Relaxed structures from a DFT study of an adatom of Au on the Se face on free-standing monolayer WSSe (Janus 2H)

They can include metastable forms and reference structures, such as a clean host or a free molecule. Learned potentials proposed many of the starting structures, and made any amorphous part.

A slab (AuS36Se36W36, charge +2, net moment 1 μB), relaxed in r2SCAN+rVV10:
109
Lattice="19.4011 0 0 -9.7005 16.8018 0 0 0 19" pbc="T T F"
Au 17.827 0.956 6.899
Se 0.002 1.868 8.87
Se 3.25 1.871 8.864
Se 6.475 1.867 8.869
Se 9.695 1.867 8.869
Se 12.92 1.872 8.864
Se 16.165 1.87 8.866
Se -1.617 4.678 8.856
Se 1.628 4.679 8.863
Se 4.855 4.67 8.867
Se 8.085 4.671 8.871
Se 11.315 4.67 8.868
Se 14.541 4.678 8.864
Se -3.232 7.472 8.866
Se -0.001 7.472 8.866
Se 3.237 7.474 8.869
Se 6.471 7.466 8.871
Se 9.698 7.466 8.871
Se 12.932 7.474 8.869
Se -4.852 10.268 8.87
Se -1.616 10.272 8.87
Se 1.619 10.268 8.869
Se 4.847 10.264 8.869
Se 8.085 10.265 8.868
Se 11.321 10.264 8.869
Se -6.463 13.068 8.867
Se -3.23 13.067 8.871
Se -0.003 13.067 8.87
Se 3.231 13.068 8.866
Se 6.464 13.055 8.863
Se 9.706 13.055 8.864
Se -8.074 15.864 8.857
Se -4.847 15.867 8.866
Se -1.616 15.871 8.869
Se 1.615 15.867 8.866
Se 4.842 15.865 8.856
Se 8.085 15.867 8.866
W 3.231 0.006 10.56
W 6.463 -0.001 10.569
W 9.707 -0.001 10.568
W 12.938 0.006 10.56
W -1.618 2.808 10.554
W 1.634 2.811 10.562
W 4.86 2.801 10.567
W 8.085 2.809 10.571
W 11.309 2.801 10.567
W 14.537 2.81 10.563
W 0.004 5.596 10.56
W 3.238 5.609 10.567
W 6.463 5.599 10.571
W 9.706 5.599 10.571
W 12.931 5.61 10.568
W 16.165 5.597 10.56
W -4.845 8.398 10.568
W -1.616 8.407 10.568
W 1.613 8.398 10.568
W 4.858 8.398 10.57
W 8.084 8.407 10.571
W 11.311 8.398 10.571
W -6.468 11.208 10.568
W -3.24 11.198 10.57
W 0.008 11.198 10.57
W 3.235 11.208 10.568
W 6.462 11.195 10.567
W 9.706 11.195 10.567
W -4.845 13.999 10.568
W -1.616 14.01 10.57
W 1.613 14 10.567
W 4.857 14.002 10.56
W 8.084 13.986 10.562
W 11.312 14.002 10.561
W -9.694 16.797 10.554
W 6.462 16.8 10.553
S 0.003 1.869 12.081
S 3.236 1.873 12.096
S 6.471 1.867 12.099
S 9.699 1.867 12.099
S 12.933 1.873 12.095
S 16.166 1.868 12.083
S -1.616 4.667 12.089
S 1.623 4.667 12.095
S 4.849 4.667 12.099
S 8.084 4.672 12.101
S 11.32 4.667 12.1
S 14.546 4.667 12.096
S -3.23 7.462 12.095
S -0.002 7.462 12.094
S 3.235 7.471 12.098
S 6.471 7.466 12.101
S 9.698 7.467 12.101
S 12.934 7.471 12.098
S -4.854 10.266 12.098
S -1.616 10.27 12.098
S 1.622 10.266 12.097
S 4.849 10.267 12.098
S 8.084 10.271 12.099
S 11.32 10.267 12.099
S -6.47 13.074 12.095
S -3.231 13.068 12.099
S 0 13.068 12.098
S 3.239 13.074 12.094
S 6.471 13.065 12.095
S 9.697 13.065 12.095
S -8.083 15.869 12.09
S -4.856 15.87 12.094
S -1.616 15.874 12.098
S 1.624 15.87 12.094
S 4.852 15.87 12.088
S 8.084 15.867 12.083

A slab (AuS36Se36W36, charge +1), relaxed in r2SCAN+rVV10:
109
Lattice="19.4011 0 0 -9.7005 16.8018 0 0 0 19" pbc="T T F"
Au 17.796 0.944 6.907
Se 0.005 1.87 8.868
Se 3.248 1.869 8.859
Se 6.472 1.869 8.86
Se 9.697 1.869 8.86
Se 12.922 1.869 8.859
Se 16.165 1.87 8.867
Se -1.616 4.675 8.851
Se 1.626 4.679 8.859
Se 4.857 4.671 8.862
Se 8.085 4.669 8.862
Se 11.313 4.671 8.861
Se 14.544 4.678 8.859
Se -3.234 7.473 8.858
Se 0.003 7.473 8.858
Se 3.238 7.471 8.86
Se 6.469 7.468 8.862
Se 9.701 7.467 8.862
Se 12.932 7.471 8.86
Se -4.849 10.269 8.859
Se -1.616 10.27 8.858
Se 1.618 10.269 8.859
Se 4.85 10.265 8.86
Se 8.085 10.262 8.862
Se 11.319 10.264 8.86
Se -6.463 13.065 8.858
Se -3.231 13.068 8.858
Se 0 13.068 8.858
Se 3.231 13.065 8.858
Se 6.463 13.056 8.859
Se 9.707 13.057 8.859
Se -8.077 15.865 8.851
Se -4.845 15.868 8.858
Se -1.616 15.868 8.859
Se 1.613 15.868 8.858
Se 4.845 15.865 8.851
Se 8.085 15.864 8.867
W 0.003 -0.001 10.551
W 3.232 0 10.553
W 6.469 0.002 10.558
W 9.7 0.002 10.558
W 12.938 0 10.553
W 16.166 -0.001 10.551
W -1.616 2.804 10.551
W 1.638 2.813 10.56
W 4.856 2.803 10.56
W 8.085 2.802 10.561
W 11.313 2.802 10.56
W 14.532 2.812 10.56
W -3.23 5.599 10.553
W -0.001 5.599 10.553
W 3.238 5.605 10.56
W 6.47 5.602 10.562
W 9.7 5.602 10.562
W 12.931 5.605 10.56
W -4.851 8.402 10.558
W -1.616 8.403 10.557
W 1.62 8.402 10.558
W 4.853 8.401 10.561
W 8.085 8.4 10.562
W 11.317 8.401 10.561
W -6.467 11.2 10.558
W -3.232 11.202 10.558
W 0.001 11.202 10.558
W 3.235 11.2 10.558
W 6.467 11.197 10.56
W 9.703 11.197 10.56
W -8.083 14.005 10.553
W -4.848 14.001 10.557
W -1.616 14.002 10.558
W 1.617 14.001 10.557
W 4.852 14.005 10.553
W 8.085 13.98 10.56
S 0.006 1.87 12.08
S 3.239 1.87 12.089
S 6.47 1.867 12.09
S 9.7 1.867 12.09
S 12.93 1.87 12.089
S 16.163 1.87 12.08
S -1.616 4.668 12.084
S 1.622 4.67 12.089
S 4.854 4.669 12.092
S 8.085 4.668 12.093
S 11.316 4.669 12.091
S 14.548 4.67 12.089
S -3.232 7.466 12.085
S 0.001 7.466 12.085
S 3.235 7.47 12.09
S 6.468 7.468 12.093
S 9.701 7.468 12.093
S 12.935 7.47 12.09
S -4.849 10.268 12.088
S -1.616 10.268 12.089
S 1.618 10.268 12.088
S 4.85 10.267 12.091
S 8.085 10.266 12.092
S 11.32 10.267 12.09
S -6.468 13.07 12.085
S -3.233 13.069 12.088
S 0.001 13.069 12.088
S 3.236 13.07 12.085
S 6.468 13.064 12.089
S 9.702 13.064 12.089
S -8.083 15.869 12.084
S -4.852 15.87 12.085
S -1.616 15.869 12.088
S 1.62 15.87 12.085
S 4.851 15.869 12.083
S 8.084 15.864 12.08

A slab (AuS36Se36W36, charge +1), relaxed in r2SCAN+rVV10:
109
Lattice="19.4011 0 0 -9.7005 16.8018 0 0 0 19" pbc="T T F"
Au 8.04 15.828 6.765
Se 0.008 1.879 8.999
Se 3.239 1.87 8.999
Se 6.47 1.868 8.995
Se 9.7 1.868 8.995
Se 12.93 1.87 8.997
Se 16.163 1.88 8.999
Se -1.616 4.672 8.998
Se 1.62 4.674 8.996
Se 4.853 4.668 8.995
Se 8.085 4.667 8.995
Se 11.316 4.669 8.995
Se 14.549 4.675 8.996
Se -3.232 7.47 8.996
Se 0 7.469 8.997
Se 3.234 7.467 8.996
Se 6.468 7.465 8.995
Se 9.701 7.466 8.995
Se 12.935 7.468 8.996
Se -4.847 10.267 8.996
Se -1.616 10.268 8.998
Se 1.615 10.267 8.996
Se 4.845 10.261 8.996
Se 8.084 10.261 8.999
Se 11.323 10.261 8.996
Se -6.461 13.065 8.998
Se -3.231 13.067 8.996
Se -0.002 13.067 8.996
Se 3.229 13.065 8.997
Se 6.459 13.055 8.999
Se 9.709 13.055 9
Se -8.068 15.868 8.999
Se -4.841 15.868 8.996
Se -1.616 15.868 8.995
Se 1.609 15.868 8.995
Se 4.836 15.867 8.998
Se 8.083 15.866 9.128
W 0.037 0.02 10.706
W 6.471 0.002 10.695
W 9.699 0.002 10.695
W 16.132 0.02 10.705
W -1.615 2.8 10.696
W 1.619 2.808 10.697
W 4.855 2.802 10.695
W 8.085 2.801 10.694
W 11.315 2.802 10.694
W 14.55 2.808 10.695
W -3.235 5.603 10.695
W 0.003 5.603 10.696
W 3.237 5.602 10.695
W 6.469 5.6 10.695
W 9.701 5.6 10.694
W 12.932 5.602 10.695
W -4.85 8.401 10.696
W -1.616 8.401 10.696
W 1.617 8.401 10.696
W 4.851 8.397 10.695
W 8.084 8.397 10.695
W 11.318 8.398 10.695
W -6.465 11.198 10.695
W -3.232 11.201 10.696
W 0 11.201 10.696
W 3.232 11.198 10.695
W 6.461 11.195 10.696
W 9.707 11.195 10.696
W -8.082 14.001 10.697
W -4.846 14.002 10.695
W -1.616 14.002 10.695
W 1.614 14.002 10.695
W 4.85 14.001 10.695
W 8.084 13.959 10.706
W -6.458 16.799 10.696
W 3.227 16.8 10.695
S 0.007 1.879 12.235
S 3.238 1.869 12.224
S 6.47 1.869 12.226
S 9.7 1.869 12.225
S 12.931 1.869 12.223
S 16.162 1.878 12.234
S -1.616 4.668 12.223
S 1.621 4.672 12.226
S 4.853 4.668 12.226
S 8.085 4.667 12.225
S 11.316 4.668 12.226
S 14.549 4.671 12.225
S -3.233 7.468 12.227
S 0.001 7.468 12.227
S 3.235 7.467 12.226
S 6.468 7.465 12.226
S 9.701 7.465 12.226
S 12.934 7.467 12.226
S -4.849 10.267 12.227
S -1.616 10.268 12.227
S 1.617 10.267 12.227
S 4.848 10.262 12.226
S 8.084 10.263 12.224
S 11.321 10.263 12.225
S -6.464 13.067 12.223
S -3.232 13.068 12.227
S 0 13.068 12.227
S 3.233 13.068 12.223
S 6.459 13.055 12.235
S 9.709 13.056 12.234
S -8.068 15.867 12.235
S -4.843 15.868 12.225
S -1.616 15.87 12.225
S 1.612 15.869 12.225
S 4.837 15.867 12.234
S 8.085 15.868 12.219

A slab (AuS36Se36W36, charge +1), relaxed in r2SCAN+rVV10:
109
Lattice="19.4011 0 0 -9.7005 16.8018 0 0 0 19" pbc="T T F"
Au 9.701 14.914 6.906
Se 0 1.892 8.85
Se 3.242 1.894 8.859
Se 6.473 1.887 8.861
Se 9.701 1.885 8.862
Se 12.929 1.887 8.861
Se 16.16 1.894 8.858
Se -1.618 4.689 8.857
Se 1.619 4.689 8.857
Se 4.854 4.687 8.86
Se 8.085 4.684 8.863
Se 11.316 4.684 8.862
Se 14.548 4.687 8.86
Se -3.233 7.485 8.859
Se 0.001 7.486 8.858
Se 3.234 7.485 8.859
Se 6.467 7.48 8.861
Se 9.701 7.478 8.863
Se 12.935 7.48 8.861
Se -4.847 10.281 8.859
Se -1.615 10.284 8.859
Se 1.616 10.284 8.859
Se 4.848 10.281 8.859
Se 8.079 10.272 8.86
Se 11.323 10.271 8.86
Se -6.46 13.081 8.851
Se -3.229 13.084 8.859
Se 0 13.085 8.86
Se 3.23 13.084 8.859
Se 6.461 13.081 8.851
Se 9.701 13.078 8.87
Se -8.079 15.888 8.866
Se -4.836 15.887 8.859
Se -1.612 15.886 8.86
Se 1.613 15.886 8.86
Se 4.837 15.887 8.859
Se 8.08 15.888 8.866
W 0 0.02 10.549
W 3.254 0.028 10.56
W 6.472 0.019 10.56
W 9.701 0.019 10.561
W 12.93 0.019 10.56
W 16.148 0.028 10.559
W -1.614 2.815 10.552
W 1.615 2.815 10.552
W 4.854 2.821 10.559
W 8.086 2.818 10.562
W 11.316 2.818 10.562
W 14.548 2.821 10.559
W -3.235 5.618 10.558
W 0 5.619 10.557
W 3.236 5.618 10.558
W 6.469 5.617 10.561
W 9.701 5.615 10.563
W 12.933 5.617 10.561
W -4.85 8.416 10.559
W -1.616 8.418 10.558
W 1.617 8.418 10.558
W 4.851 8.416 10.559
W 8.083 8.413 10.561
W 11.319 8.413 10.561
W -6.467 11.221 10.554
W -3.232 11.218 10.558
W 0 11.218 10.558
W 3.233 11.218 10.558
W 6.468 11.221 10.554
W 9.701 11.193 10.562
W -8.08 14.018 10.551
W -4.853 14.018 10.553
W -1.615 14.02 10.558
W 1.616 14.02 10.558
W 4.854 14.018 10.553
W 8.081 14.018 10.551
S 0 1.883 12.082
S 3.238 1.887 12.089
S 6.469 1.885 12.091
S 9.701 1.884 12.093
S 12.933 1.885 12.091
S 16.164 1.886 12.089
S -1.616 4.682 12.084
S 1.617 4.682 12.084
S 4.851 4.686 12.09
S 8.084 4.684 12.094
S 11.318 4.684 12.093
S 14.551 4.685 12.09
S -3.233 7.484 12.088
S 0 7.484 12.088
S 3.234 7.484 12.088
S 6.466 7.483 12.091
S 9.701 7.481 12.093
S 12.936 7.483 12.091
S -4.852 10.286 12.085
S -1.616 10.285 12.089
S 1.617 10.285 12.089
S 4.853 10.286 12.086
S 8.084 10.279 12.091
S 11.319 10.279 12.091
S -6.467 13.085 12.084
S -3.235 13.086 12.085
S 0.001 13.085 12.088
S 3.236 13.086 12.085
S 6.468 13.085 12.084
S 9.701 13.08 12.08
S -8.079 15.889 12.079
S -4.845 15.888 12.09
S -1.615 15.885 12.091
S 1.616 15.885 12.09
S 4.846 15.888 12.089
S 8.08 15.889 12.079

A slab (AuS36Se36W36, net moment 1 μB), relaxed in r2SCAN+rVV10:
109
Lattice="19.4011 0 0 -9.7005 16.8018 0 0 0 19" pbc="T T F"
Au 9.056 15.331 6.751
Se 0.002 1.867 9.011
Se 3.236 1.866 9.018
Se 6.468 1.867 9.019
Se 9.7 1.867 9.018
Se 12.932 1.868 9.019
Se 16.164 1.87 9.017
Se -1.617 4.666 9.016
Se 1.618 4.667 9.015
Se 4.851 4.666 9.017
Se 8.084 4.667 9.018
Se 11.317 4.667 9.018
Se 14.55 4.668 9.017
Se -3.233 7.467 9.015
Se 0.001 7.467 9.014
Se 3.234 7.467 9.015
Se 6.468 7.467 9.017
Se 9.701 7.467 9.018
Se 12.934 7.467 9.017
Se -4.85 10.267 9.015
Se -1.616 10.268 9.015
Se 1.617 10.268 9.014
Se 4.851 10.267 9.015
Se 8.086 10.267 9.017
Se 11.317 10.266 9.017
Se -6.465 13.068 9.011
Se -3.233 13.068 9.015
Se 0.001 13.069 9.016
Se 3.235 13.069 9.016
Se 6.468 13.067 9.01
Se 9.702 13.061 9.011
Se -8.076 15.872 9.011
Se -4.849 15.87 9.018
Se -1.617 15.869 9.017
Se 1.615 15.869 9.017
Se 4.846 15.87 9.017
Se 8.091 15.865 9.034
W 0.01 0.001 10.713
W 3.238 0 10.72
W 6.468 0 10.717
W 9.7 0 10.716
W 12.931 0 10.716
W 16.154 0.008 10.724
W -1.616 2.797 10.713
W 1.616 2.8 10.713
W 4.851 2.801 10.716
W 8.084 2.8 10.717
W 11.316 2.801 10.717
W 14.55 2.803 10.716
W -3.234 5.6 10.714
W 0.001 5.6 10.713
W 3.234 5.6 10.714
W 6.467 5.601 10.715
W 9.701 5.601 10.716
W 12.934 5.601 10.716
W -4.85 8.401 10.714
W -1.616 8.4 10.713
W 1.617 8.401 10.712
W 4.851 8.401 10.713
W 8.084 8.4 10.716
W 11.318 8.4 10.716
W -6.467 11.201 10.712
W -3.233 11.201 10.713
W 0.001 11.201 10.713
W 3.234 11.201 10.713
W 6.467 11.202 10.713
W 9.703 11.198 10.719
W -8.084 14.002 10.707
W -4.85 14.001 10.713
W -1.616 14.001 10.714
W 1.617 14.002 10.714
W 4.853 14.003 10.713
W 8.088 13.993 10.712
S 0.002 1.867 12.244
S 3.233 1.869 12.246
S 6.467 1.867 12.247
S 9.7 1.867 12.247
S 12.933 1.868 12.246
S 16.166 1.871 12.249
S -1.616 4.666 12.242
S 1.617 4.667 12.243
S 4.85 4.668 12.245
S 8.083 4.668 12.246
S 11.317 4.668 12.246
S 14.551 4.669 12.246
S -3.232 7.467 12.243
S 0.001 7.467 12.242
S 3.234 7.468 12.243
S 6.466 7.468 12.245
S 9.701 7.468 12.246
S 12.936 7.468 12.245
S -4.85 10.268 12.243
S -1.616 10.267 12.242
S 1.618 10.267 12.242
S 4.851 10.268 12.243
S 8.082 10.267 12.245
S 11.321 10.267 12.246
S -6.469 13.069 12.24
S -3.234 13.067 12.243
S 0.001 13.067 12.244
S 3.236 13.068 12.242
S 6.468 13.067 12.243
S 9.704 13.068 12.245
S -8.081 15.866 12.245
S -4.847 15.866 12.247
S -1.616 15.867 12.246
S 1.615 15.867 12.246
S 4.846 15.868 12.249
S 8.085 15.868 12.239

A slab (AuS36Se36W36, net moment 1 μB), relaxed in r2SCAN+rVV10:
109
Lattice="19.4011 0 0 -9.7005 16.8018 0 0 0 19" pbc="T T F"
Au 17.813 0.907 6.809
Se 16.165 1.869 8.95
Se -1.616 4.669 8.949
Se -8.081 15.867 8.95
Se 4.85 15.867 8.95
Se 0.005 1.868 8.95
Se 3.237 1.87 8.961
Se 6.469 1.868 8.96
Se 9.701 1.868 8.96
Se 12.933 1.87 8.96
Se 1.621 4.668 8.961
Se 4.852 4.668 8.963
Se 8.084 4.668 8.962
Se 11.317 4.668 8.963
Se 14.548 4.667 8.961
Se -3.234 7.467 8.958
Se 0.001 7.467 8.958
Se 3.235 7.467 8.96
Se 6.468 7.467 8.962
Se 9.7 7.467 8.962
Se 12.933 7.467 8.96
Se -4.851 10.267 8.958
Se -1.616 10.267 8.957
Se 1.617 10.267 8.959
Se 4.851 10.267 8.961
Se 8.084 10.267 8.963
Se 11.317 10.267 8.96
Se -6.467 13.067 8.958
Se -3.233 13.068 8.957
Se 0.001 13.068 8.957
Se 3.235 13.068 8.958
Se 6.469 13.065 8.961
Se 9.7 13.065 8.961
Se -4.849 15.869 8.958
Se -1.616 15.869 8.958
Se 1.617 15.869 8.958
Se 8.085 15.864 8.951
W 0 0 10.646
W 16.17 0.001 10.645
W -1.615 2.798 10.645
W 3.232 0 10.654
W 6.468 0 10.657
W 9.701 0 10.657
W 12.937 0.001 10.654
W 1.625 2.805 10.666
W 4.853 2.8 10.66
W 8.085 2.8 10.659
W 11.317 2.8 10.66
W 14.544 2.804 10.666
W -3.232 5.598 10.654
W 0 5.598 10.654
W 3.235 5.602 10.66
W 6.468 5.601 10.661
W 9.701 5.601 10.661
W 12.934 5.602 10.66
W -4.85 8.4 10.657
W -1.617 8.4 10.655
W 1.617 8.401 10.657
W 4.85 8.401 10.659
W 8.084 8.401 10.661
W 11.318 8.401 10.659
W -6.467 11.201 10.657
W -3.233 11.201 10.655
W 0 11.201 10.655
W 3.233 11.202 10.657
W 6.466 11.2 10.66
W 9.701 11.199 10.66
W -8.084 14.003 10.654
W -4.849 14.001 10.655
W -1.616 14.001 10.655
W 1.618 14.002 10.655
W 4.852 14.003 10.654
W 8.084 13.993 10.666
S -0.001 1.866 12.181
S 3.237 1.865 12.191
S 6.469 1.865 12.189
S 9.701 1.865 12.189
S 12.933 1.865 12.19
S 16.171 1.865 12.18
S -1.616 4.662 12.181
S 1.617 4.67 12.191
S 4.851 4.667 12.19
S 8.084 4.667 12.19
S 11.318 4.668 12.19
S 14.552 4.67 12.19
S -3.232 7.465 12.184
S -0.001 7.465 12.184
S 3.233 7.469 12.189
S 6.466 7.468 12.19
S 9.701 7.468 12.19
S 12.935 7.469 12.189
S -4.849 10.268 12.186
S -1.617 10.267 12.185
S 1.616 10.268 12.186
S 4.848 10.268 12.189
S 8.084 10.268 12.19
S 11.319 10.268 12.189
S -6.467 13.07 12.185
S -3.233 13.068 12.185
S 0.001 13.068 12.185
S 3.235 13.07 12.185
S 6.464 13.067 12.191
S 9.704 13.067 12.191
S -8.086 15.87 12.181
S -4.851 15.868 12.184
S -1.616 15.868 12.186
S 1.62 15.869 12.184
S 4.855 15.871 12.181
S 8.085 15.871 12.181

A slab (AuS36Se36W36, charge +1), relaxed in HSE06:
109
Lattice="19.3317 0 0 -9.6658 16.7417 0 0 0 19" pbc="T T F"
Au 17.725 0.933 6.891
Se 0.002 1.861 8.893
Se 3.238 1.861 8.882
Se 6.449 1.86 8.885
Se 9.661 1.86 8.885
Se 12.872 1.861 8.882
Se 16.109 1.861 8.893
Se -1.611 4.661 8.879
Se 1.619 4.664 8.881
Se 4.839 4.654 8.885
Se 8.055 4.652 8.886
Se 11.272 4.654 8.885
Se 14.491 4.664 8.882
Se -3.223 7.447 8.885
Se 0.001 7.447 8.885
Se 3.225 7.445 8.885
Se 6.445 7.44 8.886
Se 9.665 7.44 8.886
Se 12.886 7.445 8.885
Se -4.831 10.232 8.887
Se -1.611 10.233 8.887
Se 1.61 10.232 8.887
Se 4.831 10.227 8.885
Se 8.055 10.225 8.885
Se 11.28 10.227 8.885
Se -6.439 13.018 8.885
Se -3.22 13.02 8.887
Se -0.001 13.021 8.887
Se 3.218 13.018 8.885
Se 6.437 13.008 8.882
Se 9.673 13.008 8.882
Se -8.046 15.807 8.879
Se -4.827 15.81 8.885
Se -1.611 15.81 8.887
Se 1.606 15.81 8.885
Se 4.824 15.807 8.879
Se 8.055 15.81 8.893
W 3.221 0 10.575
W 6.445 0.001 10.581
W 9.665 0.001 10.581
W 12.889 0 10.575
W -1.611 2.796 10.573
W 1.63 2.801 10.574
W 4.838 2.792 10.579
W 8.055 2.792 10.582
W 11.272 2.792 10.579
W 14.48 2.801 10.574
W -3.221 5.58 10.575
W 0 5.58 10.575
W 3.226 5.584 10.579
W 6.446 5.582 10.582
W 9.665 5.582 10.582
W 12.884 5.584 10.579
W -4.834 8.371 10.581
W -1.611 8.372 10.581
W 1.613 8.371 10.58
W 4.834 8.37 10.581
W 8.055 8.369 10.582
W 11.276 8.37 10.582
W -6.444 11.16 10.581
W -3.222 11.161 10.583
W 0 11.161 10.583
W 3.223 11.16 10.581
W 6.443 11.156 10.579
W 9.667 11.156 10.579
W 8.055 13.93 10.574
W -8.055 13.953 10.575
W -4.832 13.951 10.581
W -1.611 13.952 10.583
W 1.61 13.951 10.581
W 4.834 13.953 10.575
W -9.661 16.739 10.573
W 6.44 16.739 10.573
S 0.007 1.864 12.094
S 3.225 1.865 12.105
S 6.445 1.861 12.108
S 9.665 1.861 12.108
S 12.885 1.864 12.105
S 16.103 1.864 12.095
S -1.61 4.652 12.102
S 1.616 4.651 12.104
S 4.835 4.652 12.107
S 8.055 4.651 12.109
S 11.275 4.652 12.108
S 14.494 4.651 12.105
S -3.222 7.438 12.105
S 0.001 7.438 12.105
S 3.224 7.442 12.108
S 6.445 7.441 12.109
S 9.665 7.441 12.109
S 12.887 7.442 12.108
S -4.833 10.231 12.108
S -1.611 10.23 12.109
S 1.612 10.231 12.108
S 4.833 10.23 12.108
S 8.055 10.229 12.107
S 11.277 10.23 12.108
S -6.446 13.022 12.105
S -3.222 13.022 12.109
S 0.001 13.022 12.109
S 3.225 13.022 12.105
S 6.446 13.016 12.105
S 9.664 13.017 12.105
S -8.054 15.811 12.103
S -4.835 15.813 12.105
S -1.611 15.813 12.108
S 1.613 15.814 12.105
S 4.832 15.811 12.102
S 8.055 15.803 12.095

A slab (AuS36Se36W36, charge +1), relaxed in HSE06:
109
Lattice="19.3317 0 0 -9.6658 16.7417 0 0 0 19" pbc="T T F"
Au 8.041 15.804 6.747
Se 0.009 1.878 9.025
Se 3.229 1.864 9.028
Se 6.447 1.861 9.03
Se 9.663 1.861 9.03
Se 12.88 1.864 9.029
Se 16.101 1.878 9.025
Se 8.055 4.65 9.031
Se -1.611 4.658 9.028
Se 1.615 4.66 9.027
Se 4.835 4.652 9.03
Se 11.274 4.652 9.03
Se 14.494 4.66 9.028
Se -3.222 7.443 9.03
Se 0 7.443 9.029
Se 3.222 7.44 9.03
Se 6.444 7.437 9.03
Se 9.666 7.437 9.03
Se 12.888 7.44 9.03
Se -4.83 10.229 9.03
Se -1.611 10.23 9.031
Se 1.608 10.229 9.03
Se 4.826 10.222 9.028
Se 8.055 10.222 9.029
Se 11.283 10.222 9.028
Se -6.437 13.016 9.028
Se -3.219 13.019 9.029
Se -0.003 13.019 9.03
Se 3.214 13.017 9.028
Se 6.433 13.004 9.026
Se 9.677 13.004 9.026
Se -8.035 15.809 9.025
Se -4.822 15.81 9.027
Se -1.611 15.811 9.03
Se 1.6 15.81 9.028
Se 4.813 15.81 9.026
Se 8.054 15.811 9.132
W 0.035 0.02 10.719
W 6.446 0.001 10.724
W 9.663 0.001 10.725
W 16.075 0.02 10.721
W -1.611 2.791 10.719
W 1.613 2.798 10.72
W 4.836 2.791 10.724
W 8.055 2.79 10.726
W 11.273 2.792 10.724
W 14.496 2.798 10.721
W -3.224 5.582 10.723
W 0.002 5.583 10.723
W 3.225 5.581 10.724
W 6.444 5.58 10.726
W 9.665 5.579 10.726
W 12.885 5.581 10.725
W -4.833 8.37 10.725
W -1.611 8.37 10.725
W 1.611 8.37 10.725
W 4.833 8.367 10.725
W 8.055 8.366 10.724
W 11.276 8.367 10.725
W -6.443 11.157 10.723
W -3.222 11.16 10.725
W 0 11.16 10.725
W 3.221 11.158 10.723
W 6.438 11.154 10.721
W 9.671 11.154 10.721
W 8.055 13.911 10.722
W -8.054 13.95 10.719
W -4.83 13.951 10.723
W -1.611 13.951 10.725
W 1.608 13.951 10.723
W 4.832 13.95 10.719
W -6.436 16.74 10.72
W 3.213 16.739 10.721
S 3.224 1.861 12.247
S 12.885 1.861 12.247
S -1.611 4.65 12.246
S 1.613 4.653 12.25
S 8.055 10.228 12.248
S -6.444 13.021 12.246
S 3.222 13.021 12.247
S -4.829 15.811 12.25
S 8.055 15.811 12.224
S 0.006 1.869 12.251
S 6.444 1.861 12.253
S 9.664 1.861 12.253
S 16.104 1.869 12.251
S 8.055 4.65 12.253
S 4.834 4.65 12.252
S 11.275 4.65 12.253
S 14.496 4.653 12.25
S -3.222 7.44 12.252
S 0 7.44 12.252
S 3.222 7.44 12.252
S 6.444 7.439 12.253
S 9.665 7.439 12.253
S 12.887 7.44 12.252
S -4.833 10.23 12.252
S -1.611 10.23 12.252
S 1.611 10.23 12.252
S 4.831 10.227 12.25
S 11.279 10.227 12.25
S -3.222 13.021 12.252
S 0 13.021 12.252
S 6.438 13.011 12.252
S 9.671 13.011 12.252
S -8.044 15.812 12.251
S -1.611 15.811 12.252
S 1.606 15.811 12.25
S 4.821 15.811 12.251

A slab (AuS36Se36W36, net moment 1 μB), relaxed in HSE06:
109
Lattice="19.3317 0 0 -9.6658 16.7417 0 0 0 19" pbc="T T F"
Au 8.961 15.282 6.69
Se 0.003 1.863 9.08
Se 3.225 1.86 9.087
Se 6.445 1.861 9.089
Se 9.666 1.861 9.089
Se 12.886 1.862 9.089
Se 16.107 1.864 9.085
Se -1.611 4.651 9.087
Se 1.613 4.651 9.086
Se 4.835 4.651 9.089
Se 8.056 4.651 9.09
Se 11.277 4.651 9.09
Se 14.498 4.652 9.088
Se -3.221 7.441 9.088
Se 0.001 7.441 9.087
Se 3.223 7.441 9.088
Se 6.446 7.44 9.089
Se 9.667 7.44 9.091
Se 12.888 7.441 9.089
Se -4.832 10.23 9.088
Se -1.61 10.231 9.087
Se 1.612 10.231 9.087
Se 4.834 10.23 9.087
Se 8.057 10.228 9.089
Se 11.278 10.228 9.089
Se -6.44 13.019 9.084
Se -3.22 13.021 9.087
Se 0.001 13.021 9.087
Se 3.223 13.021 9.087
Se 6.443 13.018 9.082
Se 9.668 13.014 9.081
Se -8.048 15.813 9.079
Se -4.83 15.812 9.087
Se -1.61 15.812 9.088
Se 1.61 15.812 9.088
Se 4.828 15.813 9.086
Se 8.062 15.807 9.092
W 0.007 0 10.773
W 3.225 0 10.782
W 6.445 0 10.782
W 9.666 0 10.782
W 12.886 0 10.781
W 16.101 0.005 10.783
W -1.61 2.788 10.778
W 1.612 2.79 10.778
W 4.834 2.791 10.782
W 8.056 2.79 10.783
W 11.277 2.791 10.783
W 14.498 2.792 10.782
W -3.221 5.58 10.781
W 0.001 5.58 10.78
W 3.223 5.58 10.781
W 6.445 5.58 10.783
W 9.667 5.58 10.784
W 12.888 5.581 10.783
W -4.832 8.371 10.782
W -1.61 8.371 10.781
W 1.612 8.371 10.781
W 4.834 8.37 10.782
W 8.056 8.37 10.784
W 11.278 8.37 10.784
W -6.443 11.161 10.78
W -3.221 11.161 10.781
W 0.001 11.161 10.781
W 3.223 11.161 10.78
W 6.445 11.161 10.78
W 9.668 11.158 10.784
W 8.058 13.945 10.774
W -8.055 13.952 10.773
W -4.832 13.951 10.78
W -1.61 13.951 10.781
W 1.612 13.952 10.781
W 4.836 13.953 10.779
S 0.002 1.858 12.303
S 3.222 1.86 12.307
S 6.444 1.86 12.309
S 9.666 1.86 12.309
S 12.888 1.86 12.308
S 16.109 1.861 12.308
S -1.609 4.648 12.305
S 1.611 4.649 12.306
S 4.833 4.65 12.309
S 8.055 4.65 12.31
S 11.278 4.651 12.31
S 14.5 4.651 12.309
S -3.22 7.44 12.308
S 0.001 7.44 12.307
S 3.222 7.441 12.308
S 6.444 7.441 12.31
S 9.667 7.441 12.31
S 12.89 7.441 12.31
S -4.832 10.232 12.307
S -1.61 10.231 12.307
S 1.612 10.231 12.307
S 4.834 10.232 12.307
S 8.055 10.231 12.309
S 11.28 10.231 12.309
S -6.445 13.023 12.303
S -3.222 13.021 12.307
S 0.001 13.021 12.307
S 3.225 13.022 12.305
S 6.447 13.022 12.304
S 9.668 13.022 12.305
S -8.054 15.81 12.304
S -4.831 15.81 12.308
S -1.61 15.811 12.308
S 1.611 15.811 12.308
S 4.832 15.812 12.308
S 8.057 15.811 12.297
